Relaxed structures: Fm-3m YH2(111) on Pbcn W2C(101)

4 cells of YH2(111) on 1 of W2C(101), with [1-21] along [010]; the film is strained by −4.5% and −4.7% in the plane and +1.7% along its normal. The learned potential PET-MAD placed the film on the substrate, for up to three pairs of terminations. DFT then relaxed up to 6 Å on each side of the interface, with the rest of the substrate held and the rest of the film rigid, and the same atoms of each slab alone.

The interface (14 C, 32 H, 28 W and 16 Y atoms), relaxed in r2SCAN+rVV10:
90
Lattice="6.063 0 0 0 7.0081 0 0 0 38.4" pbc="T T F"
C 2.153 1.504 7.508
W 3.8 2.775 7.655
W 0.66 2.984 7.735
C 0.709 5.002 7.73
W 0.856 6.998 8.167
W 3.634 0.186 8.283
W 2.312 4.924 9.153
W 5.313 4.869 9.293
C 3.771 3.426 9.548
C 5.327 6.933 9.528
W 2.248 1.967 9.828
W 5.353 2.012 9.782
W 0.76 6.766 11.022
W 3.778 6.793 10.983
C 2.295 5.332 11.249
C 0.743 1.848 11.313
W 0.746 3.945 11.538
W 3.785 3.887 11.586
W 2.287 1.732 12.725
W 5.318 1.69 12.773
C 3.766 0.271 13.032
C 5.329 3.775 13.032
W 2.287 5.818 13.338
W 5.318 5.861 13.291
W 0.754 3.583 14.499
W 3.766 3.638 14.46
C 2.3 2.184 14.843
C 0.749 5.69 14.755
W 3.776 0.718 15.084
W 0.754 0.778 15.056
W 5.332 5.532 16.226
W 2.276 5.575 16.22
C 5.317 0.599 16.539
C 3.798 4.099 16.475
W 5.394 2.686 16.798
W 2.368 2.595 16.931
W 3.768 0.375 17.927
W 0.81 0.529 17.923
W 0.714 4.564 18.341
C 2.221 6.048 18.338
W 3.757 4.648 18.404
C 0.652 2.51 18.475
H 3.543 0.633 19.75
H 0.447 5.356 19.988
H 3.516 3.982 20.076
Y 2.268 2.248 20.4
Y 5.453 0.32 20.684
Y 2.403 5.755 20.834
Y 5.448 3.817 20.93
H 1.451 0.456 21.48
H 0.406 2.071 21.458
H 4.244 2.066 21.475
H 1.49 3.97 21.599
H 4.446 5.649 21.627
H 2.377 2.171 22.922
H 5.427 0.424 22.956
H 2.439 5.692 23.036
H 5.442 3.886 23.084
Y 1.399 0.421 23.799
Y 4.358 2.143 23.812
Y 1.439 3.933 23.835
Y 4.454 5.676 23.837
H 3.408 0.402 24.629
H 0.358 2.172 24.605
H 3.444 3.92 24.639
H 0.41 5.678 24.657
H 1.4 0.416 26.043
H 4.431 2.168 26.043
H 1.4 3.92 26.043
H 4.431 5.672 26.043
Y 3.422 0.417 26.856
Y 0.391 2.169 26.856
Y 3.422 3.921 26.856
Y 0.391 5.673 26.856
H 5.443 0.417 27.699
H 2.412 2.169 27.699
H 5.443 3.921 27.699
H 2.412 5.673 27.699
H 3.425 0.415 29.121
H 0.393 2.167 29.121
H 3.425 3.919 29.121
H 0.393 5.671 29.121
Y 5.45 0.416 29.888
Y 2.418 2.168 29.888
Y 5.45 3.92 29.888
Y 2.418 5.672 29.888
H 1.405 0.419 30.887
H 4.436 2.171 30.887
H 1.405 3.923 30.887
H 4.436 5.675 30.887

The strained slab of Fm-3m YH2(111) alone (32 H and 16 Y atoms), relaxed in r2SCAN+rVV10:
48
Lattice="6.063 0 0 0 7.0081 0 0 0 25.6" pbc="T T F"
H 3.41 0.457 7.285
H 0.378 2.209 7.285
H 3.41 3.961 7.285
H 0.378 5.713 7.285
Y 5.432 0.457 8.3
Y 2.4 2.209 8.3
Y 5.432 3.961 8.3
Y 2.4 5.713 8.3
H 1.388 0.457 9.02
H 4.419 2.208 9.02
H 1.388 3.961 9.02
H 4.419 5.713 9.02
H 5.429 0.456 10.457
H 2.398 2.208 10.457
H 5.429 3.959 10.457
H 2.397 5.712 10.457
Y 1.385 0.455 11.282
Y 4.416 2.207 11.282
Y 1.385 3.959 11.282
Y 4.416 5.711 11.282
H 3.411 0.455 12.108
H 0.38 2.207 12.108
H 3.411 3.959 12.108
H 0.38 5.711 12.108
H 1.387 0.454 13.511
H 4.418 2.205 13.511
H 1.387 3.958 13.511
H 4.418 5.71 13.511
Y 3.409 0.454 14.323
Y 0.378 2.206 14.323
Y 3.409 3.958 14.323
Y 0.378 5.71 14.323
H 5.43 0.454 15.167
H 2.398 2.206 15.167
H 5.43 3.958 15.167
H 2.398 5.71 15.167
H 3.411 0.452 16.589
H 0.38 2.204 16.589
H 3.411 3.956 16.589
H 0.38 5.708 16.589
Y 5.436 0.454 17.355
Y 2.405 2.205 17.355
Y 5.436 3.958 17.355
Y 2.405 5.71 17.355
H 1.391 0.456 18.354
H 4.423 2.208 18.354
H 1.391 3.96 18.354
H 4.423 5.712 18.354

The interface (14 C, 32 H, 28 W and 16 Y atoms), relaxed in r2SCAN+rVV10:
90
Lattice="6.063 0 0 0 7.0081 0 0 0 38.4" pbc="T T F"
C 2.151 1.391 7.32
W 0.808 2.894 7.535
C 0.673 4.933 7.471
W 0.758 6.919 7.873
W 3.597 0.171 8.027
W 2.331 4.923 8.93
C 3.792 3.446 9.129
W 5.308 4.829 9.059
C 5.316 6.939 9.26
W 5.318 2.058 9.443
W 2.308 2.037 9.474
W 0.769 6.781 10.738
W 3.797 6.783 10.69
C 0.747 1.851 10.969
C 2.289 5.332 10.979
W 0.733 3.931 11.243
W 3.775 3.883 11.31
W 2.287 1.732 12.428
W 5.318 1.69 12.476
C 3.766 0.271 12.735
C 5.329 3.775 12.735
W 2.287 5.818 13.041
W 5.318 5.861 12.994
W 0.742 3.61 14.192
W 3.806 3.622 14.189
C 2.304 2.156 14.445
C 0.738 5.699 14.482
W 3.802 0.709 14.818
W 0.733 0.77 14.773
W 5.351 5.484 15.973
W 2.276 5.612 15.965
C 3.77 4.127 16.225
C 5.332 0.595 16.274
W 2.133 2.788 16.421
W 5.29 2.704 16.648
W 3.789 0.349 17.686
W 0.718 0.378 17.738
C 0.776 2.433 18.118
C 2.259 5.989 18.117
W 0.766 4.523 18.217
W 3.764 4.572 18.301
W 2.717 2.26 18.874
H 0.484 0.294 19.703
H 0.604 4.152 20.023
H 3.521 5.288 20.074
Y 5.551 2.184 20.223
H 3.4 2.088 20.547
Y 2.459 0.174 20.818
Y 5.449 5.684 20.807
Y 2.433 3.835 21.213
H 4.524 0.475 21.585
H 1.268 1.984 21.707
H 4.598 3.805 21.686
H 1.335 5.617 21.76
H 2.425 0.355 23.087
H 5.504 5.636 23.095
H 5.474 2.097 23.227
H 2.458 3.82 23.328
Y 4.444 0.364 23.906
Y 4.521 3.864 23.949
Y 1.4 2.071 23.997
Y 1.448 5.619 24.009
H 0.385 0.332 24.786
H 3.463 2.111 24.785
H 0.447 3.861 24.809
H 3.477 5.611 24.804
H 4.47 0.351 26.204
H 1.439 2.103 26.204
H 4.47 3.855 26.204
H 1.439 5.607 26.204
Y 0.43 0.351 27.016
Y 3.461 2.103 27.016
Y 0.43 3.855 27.016
Y 3.461 5.607 27.016
H 2.45 0.351 27.86
H 5.482 2.103 27.86
H 2.45 3.855 27.86
H 5.482 5.608 27.86
H 0.432 0.349 29.282
H 3.463 2.101 29.282
H 0.432 3.853 29.282
H 3.463 5.605 29.282
Y 2.457 0.351 30.048
Y 5.488 2.103 30.048
Y 2.457 3.855 30.048
Y 5.488 5.607 30.048
H 4.475 0.353 31.047
H 1.443 2.105 31.047
H 4.475 3.857 31.047
H 1.443 5.609 31.047

The interface (14 C, 32 H, 28 W and 16 Y atoms), relaxed in r2SCAN+rVV10:
90
Lattice="6.063 0 0 0 7.0081 0 0 0 38.4" pbc="T T F"
W 2.565 5.11 7.285
C 2.232 1.536 8.077
W 3.74 2.931 8.089
C 0.724 5.04 8.123
W 0.682 2.938 8.189
W 0.874 0.052 8.684
W 3.622 0.082 8.667
W 5.388 4.824 9.713
W 2.29 4.843 9.776
C 5.292 6.902 9.988
C 3.818 3.395 10.056
W 5.374 1.988 10.268
W 2.283 1.952 10.357
W 0.74 6.759 11.504
W 3.779 6.801 11.471
C 0.743 1.841 11.806
C 2.298 5.354 11.822
W 0.746 3.939 12.052
W 3.793 3.882 12.095
W 2.287 1.732 13.233
W 5.318 1.69 13.281
C 3.766 0.271 13.54
C 5.329 3.775 13.54
W 5.317 5.857 13.82
W 2.274 5.825 13.854
W 3.751 3.637 14.978
W 0.709 3.598 15.053
C 2.275 2.187 15.32
C 0.74 5.686 15.314
W 0.742 0.774 15.568
W 3.815 0.753 15.569
W 5.296 5.493 16.778
W 2.356 5.57 16.76
C 5.289 0.582 17.047
C 3.774 4.087 17.091
W 5.306 2.696 17.3
W 2.362 2.6 17.374
W 3.658 0.43 18.389
W 0.749 0.534 18.422
W 0.817 4.59 18.682
C 2.306 6 18.845
C 0.693 2.541 18.904
H 3.934 0.165 20.194
H 4.031 3.399 20.407
H 0.901 4.912 20.481
Y 4.897 5.243 20.82
Y 5.164 1.714 20.896
Y 2.049 3.113 20.95
Y 1.982 6.763 21.125
H 3.193 1.512 21.84
H 6.018 3.511 21.808
H 2.943 4.978 21.807
H 5.957 6.784 21.828
H 1.019 1.553 22.064
H 5.031 1.617 23.195
H 2.038 3.331 23.208
H 5.003 5.084 23.16
H 1.989 6.792 23.31
Y 6.046 3.351 24.039
Y 3.035 1.565 24.055
Y 3.016 5.07 24.073
Y 5.997 6.83 24.051
H 4.032 3.316 24.844
H 0.99 1.577 24.858
H 0.987 5.095 24.858
H 4.001 6.829 24.878
H 3.008 1.576 26.274
H 6.039 3.328 26.274
H 3.008 5.08 26.274
H 6.039 6.832 26.274
Y 0.985 1.576 27.086
Y 4.017 3.328 27.086
Y 0.985 5.08 27.086
Y 4.017 6.832 27.086
H 5.028 1.577 27.93
H 1.996 3.329 27.93
H 5.028 5.081 27.93
H 1.996 6.833 27.93
H 0.983 1.575 29.352
H 4.015 3.327 29.352
H 0.983 5.079 29.352
H 4.015 6.831 29.352
Y 5.021 1.576 30.118
Y 1.99 3.328 30.118
Y 5.021 5.08 30.118
Y 1.99 6.832 30.118
H 3.003 1.579 31.117
H 6.035 3.33 31.117
H 3.003 5.083 31.117
H 6.035 6.835 31.117
